Relaxed point defects in ZnTiO3 (R-3)

Each is one defect in a periodic cell, named by the atoms that it adds and removes. Nearby atoms may have rearranged, and its site needn't be the most stable one. Unless it was free, the lattice is the bulk crystal's, which may come from another functional.

One interstitial P atom (O48PTi16Zn16, charge +1), loosely relaxed in r2SCAN:
81
Lattice="-5.0711 -8.7833 0 -10.1421 0 0 -5.0711 -2.9278 -9.2494" pbc="T T T"
Ti -7.603 -4.393 -9.121
Ti -15.23 -8.783 -8.934
Ti -10.134 -8.804 -8.933
Ti -12.663 -4.382 -8.932
O -11.972 -2.833 -8.151
O -9.14 -10.176 -8.149
O -14.242 -10.139 -8.112
O -16.916 -8.954 -8.15
O -11.839 -8.945 -8.125
O -9.454 -7.27 -8.114
O -14.507 -7.236 -8.124
O -11.688 -5.783 -8.12
O -14.334 -4.553 -8.113
O -6.659 -5.676 -8.031
O -9.191 -4.568 -8.037
O -6.964 -2.935 -8.034
Zn -7.616 -7.36 -7.343
Zn -12.679 -7.323 -7.257
Zn -10.169 -2.901 -7.342
Zn -5.029 -2.918 -7.342
Zn -17.747 -10.248 -6.575
Zn -12.655 -10.158 -6.5
Zn -15.142 -5.922 -6.499
Zn -10.229 -5.885 -6.498
Ti -7.605 -4.392 -6.193
O -10.795 -10.284 -5.769
O -16.183 -7.467 -5.766
O -8.351 -6.06 -5.824
O -11.049 -4.214 -5.765
O -5.788 -4.21 -5.82
O -8.675 -2.912 -5.825
O -15.951 -10.299 -5.701
O -8.461 -8.672 -5.696
O -13.526 -8.591 -5.691
O -11.155 -7.422 -5.693
O -13.35 -5.95 -5.691
O -13.616 -2.994 -5.701
Ti -15.201 -8.771 -4.88
Ti -10.161 -8.784 -4.88
Ti -12.67 -4.406 -4.882
Ti -7.62 -7.411 -4.398
Ti -10.207 -2.873 -4.397
Ti -4.99 -2.908 -4.398
Ti -12.675 -7.324 -4.296
P -7.61 -4.394 -3.711
O -6.759 -5.921 -3.641
O -9.352 -4.371 -3.647
O -6.71 -2.891 -3.645
O -11.682 -8.692 -3.488
O -6.609 -8.715 -3.503
O -14.361 -7.499 -3.491
O -9.276 -7.472 -3.524
O -11.992 -5.776 -3.49
O -4.103 -4.303 -3.52
O -11.844 -3.096 -3.506
O -9.436 -1.409 -3.521
O -4.368 -1.374 -3.507
Zn -2.539 -1.467 -2.756
Zn -10.166 -5.902 -2.635
Zn -5.023 -5.857 -2.633
Zn -7.63 -1.428 -2.629
Zn -15.224 -8.764 -1.933
Zn -10.15 -8.806 -1.935
Zn -12.654 -4.393 -1.932
Zn -7.603 -4.391 -1.482
O -13.379 -8.863 -1.087
O -8.317 -8.855 -1.073
O -10.988 -7.16 -1.09
O -13.661 -5.94 -1.089
O -3.382 -2.779 -1.074
O -11.114 -1.543 -1.075
O -5.942 -7.173 -1.035
O -8.622 -5.993 -1.039
O -5.707 -4.47 -1.035
O -10.842 -4.443 -1.036
O -8.485 -2.714 -1.032
O -6.03 -1.563 -1.036
Ti -12.677 -7.32 -0.293
Ti -7.625 -7.322 -0.2
Ti -10.139 -2.909 -0.198
Ti -5.055 -2.938 -0.198

One interstitial P atom (O48PTi16Zn16, charge +3), loosely relaxed in r2SCAN:
81
Lattice="-5.0711 -8.7833 0 -10.1421 0 0 -5.0711 -2.9278 -9.2494" pbc="T T T"
Ti -15.221 -8.837 -8.954
Ti -10.093 -8.766 -8.953
Ti -12.716 -4.364 -8.953
Ti -7.606 -4.397 -9.039
O -11.868 -8.841 -8.249
O -14.402 -7.261 -8.247
O -11.761 -5.856 -8.244
O -6.609 -5.759 -8.195
O -9.286 -4.573 -8.199
O -6.924 -2.847 -8.201
O -14.215 -10.165 -8.123
O -9.159 -10.159 -8.128
O -16.892 -8.953 -8.127
O -9.445 -7.234 -8.123
O -14.37 -4.565 -8.125
O -11.981 -2.857 -8.128
Zn -7.587 -7.313 -7.41
Zn -10.14 -2.95 -7.409
Zn -5.093 -2.92 -7.415
Zn -12.674 -7.321 -7.112
Zn -17.747 -10.248 -6.594
Zn -12.692 -10.179 -6.619
Zn -15.141 -5.881 -6.622
Zn -10.187 -5.905 -6.622
O -8.312 -5.988 -5.873
O -5.868 -4.213 -5.877
O -8.628 -2.982 -5.875
O -15.929 -10.303 -5.695
O -10.876 -10.325 -5.744
O -8.468 -8.653 -5.693
O -13.522 -8.607 -5.685
O -16.176 -7.375 -5.745
O -11.138 -7.41 -5.688
O -13.364 -5.944 -5.685
O -10.968 -4.268 -5.74
O -13.625 -3.012 -5.696
Ti -7.603 -4.393 -5.382
Ti -10.201 -8.815 -4.889
Ti -15.212 -8.719 -4.891
Ti -12.618 -4.426 -4.889
Ti -7.677 -7.42 -4.452
Ti -4.949 -2.948 -4.453
Ti -10.187 -2.824 -4.451
Ti -12.676 -7.325 -4.28
O -6.641 -8.666 -3.552
O -9.281 -7.459 -3.551
O -6.929 -5.631 -3.645
O -9.02 -4.363 -3.637
O -6.873 -3.186 -3.642
O -11.785 -3.095 -3.552
O -9.424 -1.411 -3.553
O -4.393 -1.427 -3.555
O -11.683 -8.71 -3.496
O -14.375 -7.489 -3.498
O -11.975 -5.771 -3.497
O -4.112 -4.315 -3.549
P -7.604 -4.393 -2.835
Zn -2.537 -1.468 -2.733
Zn -10.171 -5.903 -2.633
Zn -5.013 -5.862 -2.629
Zn -7.639 -1.414 -2.626
Zn -15.223 -8.758 -1.92
Zn -10.159 -8.798 -1.921
Zn -12.653 -4.399 -1.92
O -8.321 -8.887 -1.147
O -13.398 -8.837 -1.074
O -11.005 -7.186 -1.073
O -5.932 -7.123 -1.139
O -8.671 -6.069 -1.102
O -13.631 -5.938 -1.075
O -10.811 -4.478 -1.134
O -5.619 -4.472 -1.099
O -3.354 -2.766 -1.144
O -8.526 -2.637 -1.099
O -6.078 -1.572 -1.141
O -11.142 -1.526 -1.149
Zn -7.608 -4.396 -0.498
Ti -7.601 -7.383 -0.321
Ti -12.68 -7.32 -0.268
Ti -10.201 -2.901 -0.322
Ti -5.022 -2.886 -0.322

One interstitial P atom (O48PTi16Zn16, charge +5), loosely relaxed in r2SCAN:
81
Lattice="-5.0711 -8.7833 0 -10.1421 0 0 -5.0711 -2.9278 -9.2494" pbc="T T T"
Ti -10.078 -8.887 -9.009
Ti -10.143 -5.858 -9
Ti -12.789 -4.404 -9.012
Ti -7.553 -4.293 -9.008
Ti -15.212 -8.789 -8.941
O -11.795 -8.897 -8.244
O -6.684 -5.77 -8.24
O -11.946 -2.909 -8.247
O -9.128 -10.173 -8.14
O -14.193 -10.145 -8.141
O -16.899 -8.99 -8.144
O -9.405 -7.296 -8.119
O -14.549 -7.226 -8.144
O -11.757 -5.782 -8.118
O -14.379 -4.581 -8.141
O -9.268 -4.499 -8.119
O -6.916 -2.826 -8.141
Zn -5.07 -2.934 -7.631
Zn -12.714 -7.376 -7.309
Zn -7.543 -7.327 -7.31
Zn -10.17 -2.875 -7.309
Zn -17.712 -10.193 -6.569
Zn -12.737 -10.244 -6.569
Zn -15.185 -5.912 -6.57
Zn -10.138 -5.855 -6.249
O -10.878 -10.273 -5.755
O -5.941 -4.286 -5.757
O -13.596 -3.004 -5.759
O -15.875 -10.346 -5.735
O -13.525 -8.582 -5.733
O -16.231 -7.427 -5.737
O -11.156 -7.397 -5.74
O -8.293 -5.96 -5.737
O -10.971 -4.207 -5.737
O -8.488 -8.674 -5.634
O -13.409 -5.878 -5.632
O -8.525 -3.016 -5.635
Ti -15.214 -8.784 -4.937
Ti -10.206 -8.68 -4.869
Ti -7.655 -4.492 -4.869
Ti -12.561 -4.386 -4.868
Ti -5.068 -2.926 -4.876
Ti -7.594 -7.39 -4.327
Ti -12.741 -7.298 -4.327
Ti -10.086 -2.891 -4.326
O -11.685 -8.671 -3.528
O -6.599 -8.709 -3.517
O -14.381 -7.499 -3.519
O -9.316 -7.524 -3.514
O -6.934 -5.789 -3.529
O -11.997 -5.738 -3.514
O -9.108 -4.31 -3.511
O -11.806 -3.111 -3.53
O -9.445 -1.367 -3.52
O -4.316 -4.113 -3.33
O -6.47 -2.989 -3.334
O -4.423 -1.691 -3.33
Zn -10.141 -5.86 -2.675
Zn -5.109 -5.917 -2.741
Zn -2.465 -1.47 -2.74
Zn -7.639 -1.403 -2.741
P -5.072 -2.932 -2.312
Zn -15.214 -8.785 -1.953
Zn -10.103 -8.725 -1.886
Zn -12.643 -4.455 -1.888
Zn -7.675 -4.388 -1.887
O -5.718 -4.172 -1.293
O -3.674 -2.872 -1.291
O -5.825 -1.746 -1.295
O -13.357 -8.904 -1.115
O -8.278 -8.854 -1.098
O -10.974 -7.144 -1.11
O -5.896 -7.118 -1.115
O -13.669 -5.97 -1.1
O -8.612 -5.934 -1.112
O -10.838 -4.493 -1.109
O -8.478 -2.749 -1.1
O -11.174 -1.55 -1.116
Ti -12.615 -7.345 -0.302
Ti -7.617 -7.252 -0.302
Ti -10.194 -2.97 -0.302

One interstitial P atom (O48PTi16Zn16, atomic moments summing to 0.8 μB), loosely relaxed in r2SCAN:
81
Lattice="-5.0711 -8.7833 0 -10.1421 0 0 -5.0711 -2.9278 -9.2494" pbc="T T T"
Ti -10.106 -8.791 -8.991
Ti -15.206 -8.728 -8.996
Ti -7.588 -4.35 -8.964
Ti -12.682 -4.317 -8.917
O -11.905 -6.086 -8.398
O -9.286 -4.463 -8.252
O -14.181 -10.075 -8.152
O -16.868 -8.871 -8.179
O -9.379 -7.228 -8.175
O -11.928 -2.631 -8.17
O -9.146 -10.125 -8.137
O -11.774 -8.97 -8.142
O -14.556 -7.204 -8.135
O -6.62 -5.723 -8.136
O -14.384 -4.513 -8.138
O -6.903 -2.824 -8.128
Zn -10.063 -2.809 -7.362
Zn -12.799 -7.515 -7.263
Zn -7.493 -7.305 -7.321
Zn -5.065 -2.888 -7.301
P -11.528 -5.03 -6.974
Zn -17.74 -10.229 -6.551
Zn -12.64 -10.271 -6.52
Zn -15.231 -5.816 -6.548
Zn -9.91 -6.392 -6.429
O -10.834 -10.365 -5.678
O -15.925 -10.227 -5.69
O -13.531 -8.667 -5.686
O -8.474 -8.606 -5.703
O -11.198 -7.632 -5.659
O -16.194 -7.379 -5.694
O -8.234 -5.933 -5.693
O -5.95 -4.223 -5.683
O -11.042 -3.919 -5.677
O -13.695 -2.991 -5.697
O -8.607 -2.992 -5.716
O -13.481 -6.031 -5.614
Ti -15.216 -8.747 -4.868
Ti -7.645 -4.349 -4.868
Ti -10.112 -8.864 -4.794
Ti -12.758 -4.378 -4.848
Ti -12.663 -7.353 -4.287
Ti -7.583 -7.302 -4.303
Ti -5.106 -2.953 -4.329
Ti -10.178 -2.867 -4.282
O -11.924 -5.779 -3.575
O -6.623 -8.676 -3.491
O -14.347 -7.484 -3.464
O -9.287 -7.472 -3.518
O -6.923 -5.763 -3.486
O -9.187 -4.282 -3.53
O -4.102 -4.321 -3.522
O -11.855 -3.082 -3.451
O -6.782 -3.083 -3.495
O -4.38 -1.426 -3.47
O -9.449 -1.345 -3.486
O -11.684 -8.721 -3.416
Zn -5.076 -5.859 -2.679
Zn -10.116 -5.839 -2.683
Zn -2.533 -1.434 -2.659
Zn -7.625 -1.46 -2.634
Zn -15.19 -8.766 -1.915
Zn -10.147 -8.771 -1.875
Zn -12.642 -4.372 -1.913
Zn -7.576 -4.335 -1.881
O -5.707 -4.464 -1.153
O -13.37 -8.819 -1.054
O -8.285 -8.808 -1.107
O -10.958 -7.1 -1.122
O -5.892 -7.141 -1.085
O -13.632 -5.895 -1.098
O -8.551 -5.889 -1.094
O -10.811 -4.424 -1.103
O -3.368 -2.752 -1.117
O -8.489 -2.702 -1.131
O -11.126 -1.512 -1.088
O -6.046 -1.528 -1.03
Ti -12.634 -7.282 -0.288
Ti -7.59 -7.276 -0.278
Ti -10.127 -2.876 -0.276
Ti -5.021 -2.929 -0.318

One interstitial P atom (O48PTi16Zn16, charge +2, atomic moments summing to 0.9 μB), loosely relaxed in r2SCAN:
81
Lattice="-5.0711 -8.7833 0 -10.1421 0 0 -5.0711 -2.9278 -9.2494" pbc="T T T"
Ti -15.199 -8.782 -8.954
Ti -10.136 -8.803 -8.975
Ti -7.52 -4.425 -8.969
Ti -12.649 -4.342 -8.896
O -11.84 -8.894 -8.258
O -16.905 -8.916 -8.168
O -9.472 -7.212 -8.225
O -6.917 -2.817 -8.176
O -14.222 -10.17 -8.143
O -9.176 -10.113 -8.127
O -14.471 -7.256 -8.145
O -6.566 -5.77 -8.098
O -11.669 -5.748 -8.13
O -14.343 -4.564 -8.094
O -9.237 -4.473 -8.141
O -11.998 -2.784 -8.09
Zn -5.092 -2.926 -7.57
Zn -7.623 -7.308 -7.356
Zn -12.643 -7.326 -7.309
Zn -10.143 -2.903 -7.303
Zn -12.766 -10.253 -6.614
Zn -17.677 -10.195 -6.578
Zn -10.153 -5.934 -6.563
Zn -15.196 -5.848 -6.526
O -10.955 -10.251 -5.878
O -8.438 -8.608 -5.753
O -8.305 -5.947 -5.805
O -5.961 -4.203 -5.754
O -15.873 -10.35 -5.698
O -13.527 -8.609 -5.741
O -16.171 -7.415 -5.716
O -11.171 -7.388 -5.718
O -13.403 -5.881 -5.651
O -10.941 -4.271 -5.742
O -13.552 -3.024 -5.736
O -8.572 -3.019 -5.654
Ti -15.193 -8.768 -4.914
Ti -10.101 -8.831 -4.869
Ti -7.615 -4.5 -4.947
Ti -12.516 -4.419 -4.893
Ti -4.979 -2.731 -4.823
Ti -7.606 -7.39 -4.364
Ti -12.636 -7.348 -4.392
Ti -10.075 -2.889 -4.322
O -6.933 -5.797 -3.589
O -11.682 -8.7 -3.514
O -6.613 -8.719 -3.515
O -14.319 -7.58 -3.534
O -9.284 -7.453 -3.549
O -12.033 -5.749 -3.495
O -9.127 -4.325 -3.522
O -11.829 -3.125 -3.528
O -9.413 -1.409 -3.48
O -4.36 -1.378 -3.535
O -4.391 -4.257 -3.311
O -6.555 -3.041 -3.338
Zn -5.172 -6.159 -2.745
Zn -10.188 -5.9 -2.726
Zn -2.541 -1.495 -2.681
Zn -7.637 -1.328 -2.568
P -5.358 -3.436 -2.352
Zn -10.106 -8.735 -1.954
Zn -15.221 -8.833 -1.924
Zn -7.948 -4.441 -1.887
Zn -12.577 -4.427 -1.85
O -5.979 -4.483 -1.3
O -8.279 -8.887 -1.128
O -5.908 -7.173 -1.112
O -11.021 -7.137 -1.112
O -8.658 -6.037 -1.114
O -13.702 -5.919 -1.112
O -10.756 -4.461 -1.091
O -8.425 -2.715 -1.073
O -13.421 -8.828 -1.029
O -3.211 -2.795 -0.99
O -11.067 -1.549 -1.046
O -6.079 -1.36 -0.951
Ti -7.61 -7.355 -0.301
Ti -12.671 -7.282 -0.294
Ti -10.091 -2.928 -0.229
Ti -4.998 -2.733 -0.162

One interstitial P atom (O48PTi16Zn16, charge +4, atomic moments summing to 0.9 μB), loosely relaxed in r2SCAN:
81
Lattice="-5.0711 -8.7833 0 -10.1421 0 0 -5.0711 -2.9278 -9.2494" pbc="T T T"
Ti -10.069 -8.881 -8.996
Ti -10.145 -5.86 -9.004
Ti -12.788 -4.413 -9.004
Ti -7.566 -4.292 -8.998
Ti -15.213 -8.788 -8.947
O -11.801 -8.896 -8.246
O -6.68 -5.777 -8.241
O -11.939 -2.905 -8.247
O -9.121 -10.185 -8.14
O -14.195 -10.144 -8.143
O -16.896 -8.988 -8.143
O -9.395 -7.319 -8.11
O -14.551 -7.229 -8.143
O -11.781 -5.785 -8.117
O -14.388 -4.577 -8.142
O -9.252 -4.486 -8.108
O -6.913 -2.818 -8.143
Zn -5.075 -2.934 -7.589
Zn -12.714 -7.378 -7.308
Zn -7.543 -7.326 -7.308
Zn -10.168 -2.877 -7.308
Zn -17.711 -10.193 -6.57
Zn -12.738 -10.246 -6.57
Zn -15.186 -5.91 -6.57
Zn -10.135 -5.854 -6.288
O -10.888 -10.252 -5.766
O -5.958 -4.3 -5.768
O -13.574 -3.002 -5.761
O -15.874 -10.343 -5.735
O -13.528 -8.584 -5.735
O -16.229 -7.428 -5.735
O -11.161 -7.384 -5.738
O -8.297 -5.969 -5.734
O -10.964 -4.21 -5.735
O -8.481 -8.675 -5.632
O -13.415 -5.883 -5.632
O -8.53 -3.01 -5.635
Ti -15.212 -8.784 -4.931
Ti -10.214 -8.688 -4.882
Ti -7.645 -4.495 -4.879
Ti -12.565 -4.375 -4.874
Ti -5.066 -2.926 -4.872
Ti -7.598 -7.392 -4.327
Ti -12.739 -7.287 -4.331
Ti -10.08 -2.895 -4.327
O -11.686 -8.664 -3.53
O -6.597 -8.713 -3.516
O -14.382 -7.496 -3.52
O -9.316 -7.524 -3.513
O -6.939 -5.792 -3.524
O -12.001 -5.736 -3.503
O -9.108 -4.31 -3.507
O -11.798 -3.11 -3.527
O -9.44 -1.365 -3.521
O -4.315 -4.119 -3.33
O -6.474 -2.984 -3.331
O -4.42 -1.684 -3.326
Zn -10.141 -5.859 -2.68
Zn -5.112 -5.918 -2.737
Zn -2.464 -1.473 -2.736
Zn -7.635 -1.397 -2.741
P -5.07 -2.93 -2.313
Zn -15.214 -8.785 -1.949
Zn -10.098 -8.725 -1.891
Zn -12.648 -4.461 -1.888
Zn -7.676 -4.385 -1.891
O -5.721 -4.175 -1.301
O -3.667 -2.875 -1.294
O -5.826 -1.74 -1.297
O -13.354 -8.907 -1.125
O -8.272 -8.85 -1.103
O -10.972 -7.147 -1.109
O -5.895 -7.119 -1.116
O -13.668 -5.978 -1.099
O -8.614 -5.931 -1.113
O -10.843 -4.494 -1.107
O -8.486 -2.749 -1.101
O -11.175 -1.55 -1.121
Ti -12.616 -7.356 -0.298
Ti -7.613 -7.25 -0.301
Ti -10.202 -2.965 -0.3

One interstitial N atom (NO48Ti16Zn16, charge -3), relaxed in r2SCAN:
81
Lattice="-5.0711 -8.7833 0 -10.1421 0 0 -5.0711 -2.9278 -9.2494" pbc="T T T"
Ti -15.203 -8.788 -9.017
Ti -7.679 -4.473 -9.005
Ti -12.661 -4.361 -8.966
Ti -10.172 -8.784 -8.903
O -14.298 -10.196 -8.214
O -16.89 -8.921 -8.179
O -14.463 -7.271 -8.188
O -9.368 -7.236 -8.207
O -6.584 -5.79 -8.165
O -14.383 -4.55 -8.163
O -9.302 -4.547 -8.204
O -6.861 -2.982 -8.215
O -11.998 -2.793 -8.152
O -9.159 -10.184 -8.086
O -11.706 -5.587 -8.049
O -11.857 -9.279 -7.926
Zn -12.555 -7.389 -7.547
Zn -10.148 -2.956 -7.351
Zn -7.586 -7.311 -7.338
Zn -5.09 -2.941 -7.239
Zn -10.115 -5.867 -6.676
Zn -17.767 -10.243 -6.565
Zn -15.163 -5.872 -6.597
Zn -12.63 -10.281 -6.4
O -8.631 -3.035 -5.858
O -11.093 -7.467 -5.8
O -13.322 -5.969 -5.804
O -8.32 -5.937 -5.763
O -10.913 -4.22 -5.759
O -10.768 -10.38 -5.674
O -15.926 -10.287 -5.74
O -13.545 -8.646 -5.712
O -8.449 -8.626 -5.722
O -16.191 -7.395 -5.747
O -13.634 -3.025 -5.74
O -5.86 -4.295 -5.625
Ti -12.651 -4.393 -5.026
Ti -15.21 -8.768 -4.906
Ti -10.146 -8.842 -4.904
Ti -7.608 -4.355 -4.933
Ti -12.652 -7.3 -4.415
Ti -7.627 -7.31 -4.384
Ti -10.133 -2.923 -4.389
Ti -5.091 -3.048 -4.064
O -7 -2.867 -3.843
O -11.686 -8.683 -3.565
O -14.351 -7.422 -3.557
O -11.855 -5.837 -3.606
O -6.963 -5.773 -3.568
O -13.945 -4.453 -3.636
O -9.154 -4.285 -3.554
O -11.776 -3.071 -3.586
O -9.458 -1.359 -3.556
O -6.625 -8.668 -3.523
O -9.281 -7.5 -3.526
O -4.342 -1.4 -3.488
Zn -10.081 -5.839 -2.706
Zn -5.079 -5.789 -2.695
Zn -2.506 -1.484 -2.692
Zn -7.632 -1.414 -2.665
N -5.528 -3.792 -2.228
Zn -12.663 -4.415 -1.993
Zn -10.122 -8.752 -1.937
Zn -15.253 -8.726 -1.947
Zn -7.503 -4.387 -1.893
O -11.09 -1.561 -1.171
O -8.299 -8.874 -1.097
O -13.435 -8.794 -1.112
O -11.047 -7.144 -1.127
O -5.94 -7.098 -1.1
O -8.605 -5.994 -1.117
O -10.836 -4.456 -1.133
O -3.307 -2.793 -1.131
O -8.454 -2.735 -1.107
O -6.124 -1.422 -1.095
O -13.725 -5.909 -1.05
Ti -5.19 -3.053 -0.56
Ti -12.709 -7.295 -0.265
Ti -10.14 -2.893 -0.305
Ti -7.598 -7.365 -0.196
O -6.396 -4.604 -0.188

One interstitial N atom (NO48Ti16Zn16, charge +1, atomic moments summing to 1.6 μB), loosely relaxed in r2SCAN:
81
Lattice="-5.0711 -8.7833 0 -10.1421 0 0 -5.0711 -2.9278 -9.2494" pbc="T T T"
Ti -15.208 -8.754 -8.984
Ti -10.143 -8.821 -8.989
Ti -12.665 -4.402 -8.951
Ti -7.591 -4.377 -8.993
O -14.21 -10.13 -8.15
O -16.881 -8.957 -8.164
O -11.82 -8.93 -8.163
O -9.341 -7.278 -8.249
O -11.665 -5.782 -8.161
O -6.608 -5.744 -8.164
O -9.276 -4.586 -8.184
O -11.97 -2.823 -8.193
O -6.92 -2.844 -8.155
O -9.16 -10.162 -8.146
O -14.517 -7.228 -8.149
O -14.351 -4.539 -8.136
Zn -10.08 -2.905 -7.488
Zn -12.701 -7.311 -7.314
Zn -7.503 -7.336 -7.342
Zn -5.089 -2.911 -7.324
Zn -9.985 -6.2 -6.763
Zn -17.763 -10.237 -6.557
Zn -12.715 -10.219 -6.561
Zn -15.221 -5.79 -6.559
N -11.202 -3.894 -6.022
O -11.176 -7.469 -5.758
O -10.893 -10.296 -5.716
O -15.951 -10.226 -5.668
O -13.555 -8.596 -5.714
O -8.482 -8.59 -5.731
O -16.21 -7.346 -5.741
O -13.396 -5.893 -5.698
O -8.282 -5.925 -5.746
O -5.981 -4.187 -5.723
O -13.728 -2.982 -5.706
O -8.683 -2.998 -5.731
O -10.773 -4.936 -5.444
Ti -10.15 -8.756 -4.891
Ti -15.244 -8.692 -4.91
Ti -7.664 -4.383 -4.906
Ti -12.912 -4.371 -4.737
Ti -5.189 -2.841 -4.377
Ti -12.69 -7.318 -4.332
Ti -7.633 -7.296 -4.343
Ti -10.11 -2.789 -4.301
O -11.828 -3.104 -3.564
O -11.702 -8.667 -3.507
O -6.652 -8.657 -3.519
O -14.384 -7.448 -3.526
O -9.327 -7.433 -3.547
O -6.947 -5.746 -3.535
O -4.196 -4.276 -3.528
O -9.168 -4.239 -3.496
O -6.816 -3.039 -3.528
O -4.399 -1.362 -3.533
O -9.444 -1.325 -3.479
O -12.073 -5.778 -3.437
Zn -5.124 -5.855 -2.671
Zn -10.173 -5.808 -2.704
Zn -2.549 -1.463 -2.717
Zn -7.599 -1.418 -2.638
Zn -15.219 -8.761 -1.924
Zn -10.135 -8.745 -1.943
Zn -7.632 -4.366 -1.938
Zn -12.661 -4.411 -1.84
O -3.375 -2.754 -1.159
O -13.38 -8.859 -1.098
O -8.311 -8.841 -1.102
O -10.987 -7.136 -1.105
O -5.923 -7.149 -1.103
O -13.677 -5.956 -1.113
O -8.592 -5.93 -1.107
O -5.786 -4.459 -1.124
O -10.823 -4.447 -1.092
O -8.447 -2.741 -1.077
O -11.125 -1.541 -1.116
O -6.041 -1.527 -1.106
Ti -5.064 -2.92 -0.356
Ti -12.667 -7.321 -0.302
Ti -7.617 -7.297 -0.292
Ti -10.133 -2.896 -0.274

One interstitial N atom (NO48Ti16Zn16, charge +3), loosely relaxed in r2SCAN:
81
Lattice="-5.0711 -8.7833 0 -10.1421 0 0 -5.0711 -2.9278 -9.2494" pbc="T T T"
Ti -12.786 -4.144 -9.091
Ti -15.15 -8.688 -9.011
Ti -10.148 -8.739 -8.981
Ti -7.532 -4.266 -8.983
O -9.251 -4.433 -8.293
O -16.835 -8.901 -8.161
O -9.308 -7.173 -8.238
O -6.569 -5.671 -8.165
O -14.36 -4.461 -8.151
O -11.938 -2.775 -8.151
O -9.12 -10.065 -8.12
O -14.142 -10.028 -8.146
O -11.782 -8.844 -8.135
O -14.499 -7.168 -8.133
O -6.878 -2.761 -8.123
O -11.738 -5.531 -7.815
Zn -10.064 -2.764 -7.464
Zn -7.389 -7.267 -7.389
Zn -5.045 -2.843 -7.312
Zn -12.839 -7.501 -7.137
N -10.97 -5.258 -6.832
Zn -12.691 -10.315 -6.514
Zn -17.792 -10.249 -6.511
Zn -15.226 -5.783 -6.549
Zn -9.75 -6.743 -6.405
O -11.296 -4.314 -6.074
O -8.712 -3.082 -5.769
O -15.94 -10.374 -5.722
O -10.9 -10.35 -5.652
O -8.542 -8.613 -5.688
O -16.183 -7.426 -5.738
O -13.432 -5.984 -5.675
O -8.169 -5.99 -5.722
O -5.987 -4.218 -5.692
O -13.744 -3.023 -5.692
O -13.547 -8.716 -5.643
O -11.253 -7.592 -5.634
Ti -15.262 -8.782 -4.911
Ti -7.681 -4.418 -4.885
Ti -10.148 -8.876 -4.722
Ti -12.963 -4.426 -4.743
Ti -5.217 -2.926 -4.365
Ti -7.596 -7.328 -4.29
Ti -10.124 -2.866 -4.328
Ti -12.699 -7.378 -4.243
O -9.24 -4.35 -3.605
O -11.858 -3.16 -3.636
O -6.634 -8.743 -3.532
O -14.412 -7.525 -3.497
O -9.3 -7.485 -3.506
O -12 -5.787 -3.533
O -6.94 -5.789 -3.487
O -4.203 -4.343 -3.511
O -6.849 -3.121 -3.498
O -9.456 -1.432 -3.476
O -4.423 -1.444 -3.469
O -11.708 -8.71 -3.372
Zn -10.146 -5.861 -2.696
Zn -7.619 -1.489 -2.673
Zn -2.53 -1.505 -2.739
Zn -5.115 -5.889 -2.648
Zn -15.242 -8.727 -1.941
Zn -12.582 -4.392 -1.905
Zn -7.564 -4.337 -1.887
Zn -10.138 -8.763 -1.813
O -3.304 -2.723 -1.206
O -8.258 -8.766 -1.1
O -13.411 -8.74 -1.06
O -10.958 -7.087 -1.089
O -5.881 -7.081 -1.077
O -13.631 -5.878 -1.124
O -8.562 -5.87 -1.111
O -10.784 -4.396 -1.096
O -11.1 -1.496 -1.12
O -5.755 -4.381 -1.042
O -8.402 -2.704 -1.047
O -6.06 -1.538 -1.002
Ti -4.891 -2.865 -0.352
Ti -7.589 -7.231 -0.281
Ti -10.121 -2.847 -0.267
Ti -12.631 -7.149 -0.241

One interstitial N atom (NO48Ti16Zn16, charge +5), loosely relaxed in r2SCAN:
81
Lattice="-5.0711 -8.7833 0 -10.1421 0 0 -5.0711 -2.9278 -9.2494" pbc="T T T"
Ti -15.236 -8.813 -8.902
Ti -10.105 -8.795 -8.901
Ti -12.685 -4.368 -8.898
O -11.861 -8.903 -8.168
O -14.461 -7.239 -8.161
O -11.706 -5.821 -8.157
O -14.209 -10.156 -8.102
O -9.15 -10.165 -8.095
O -16.901 -8.959 -8.096
O -9.453 -7.235 -8.105
O -6.684 -5.645 -8.132
O -14.364 -4.578 -8.103
O -9.149 -4.566 -8.138
O -6.98 -2.97 -8.145
O -11.985 -2.849 -8.095
Zn -7.58 -7.311 -7.463
Zn -10.143 -2.958 -7.465
Zn -5.094 -2.919 -7.456
Zn -12.677 -7.322 -7.136
Zn -17.749 -10.248 -6.589
Ti -7.608 -4.397 -6.607
Zn -12.731 -10.129 -6.517
Zn -10.219 -5.963 -6.519
Zn -15.082 -5.872 -6.514
O -8.31 -5.921 -5.836
O -5.932 -4.236 -5.841
O -8.583 -3.019 -5.846
O -10.911 -10.378 -5.718
O -15.937 -10.259 -5.672
O -8.502 -8.671 -5.673
O -13.558 -8.559 -5.654
O -11.166 -7.464 -5.655
O -16.212 -7.319 -5.717
O -13.307 -5.938 -5.654
O -10.91 -4.265 -5.713
O -13.597 -3.03 -5.679
Ti -10.253 -8.877 -4.846
Ti -15.24 -8.642 -4.845
Ti -12.545 -4.437 -4.847
Ti -7.76 -7.402 -4.526
Ti -4.927 -3.027 -4.527
Ti -10.133 -2.758 -4.531
Ti -12.677 -7.324 -4.252
O -11.72 -3.099 -3.552
O -4.434 -1.48 -3.553
O -11.718 -8.752 -3.459
O -6.672 -8.602 -3.547
O -9.313 -7.466 -3.548
O -14.396 -7.438 -3.462
O -11.922 -5.778 -3.462
O -7.016 -5.501 -3.477
N -7.605 -4.384 -3.478
O -8.867 -4.335 -3.469
O -4.091 -4.334 -3.547
O -6.931 -3.313 -3.475
O -9.416 -1.38 -3.548
Zn -2.538 -1.467 -2.989
Zn -10.133 -5.959 -2.544
Zn -4.989 -5.799 -2.545
Zn -7.701 -1.428 -2.538
Zn -10.191 -8.821 -1.929
Zn -15.221 -8.725 -1.929
Zn -12.616 -4.42 -1.933
O -8.328 -8.83 -1.175
O -3.398 -2.807 -1.176
O -11.081 -1.554 -1.176
O -5.933 -7.136 -1.06
O -8.614 -5.986 -1.077
O -10.814 -4.473 -1.06
O -5.72 -4.467 -1.075
O -8.476 -2.735 -1.068
O -6.064 -1.573 -1.059
O -13.404 -8.86 -1.03
O -10.982 -7.186 -1.031
O -13.642 -5.924 -1.035
Zn -7.6 -4.402 -0.68
Ti -12.678 -7.321 -0.263
Ti -7.608 -7.338 -0.241
Ti -10.15 -2.923 -0.241
Ti -5.051 -2.92 -0.244
Ti -2.53 -1.467 -0.14
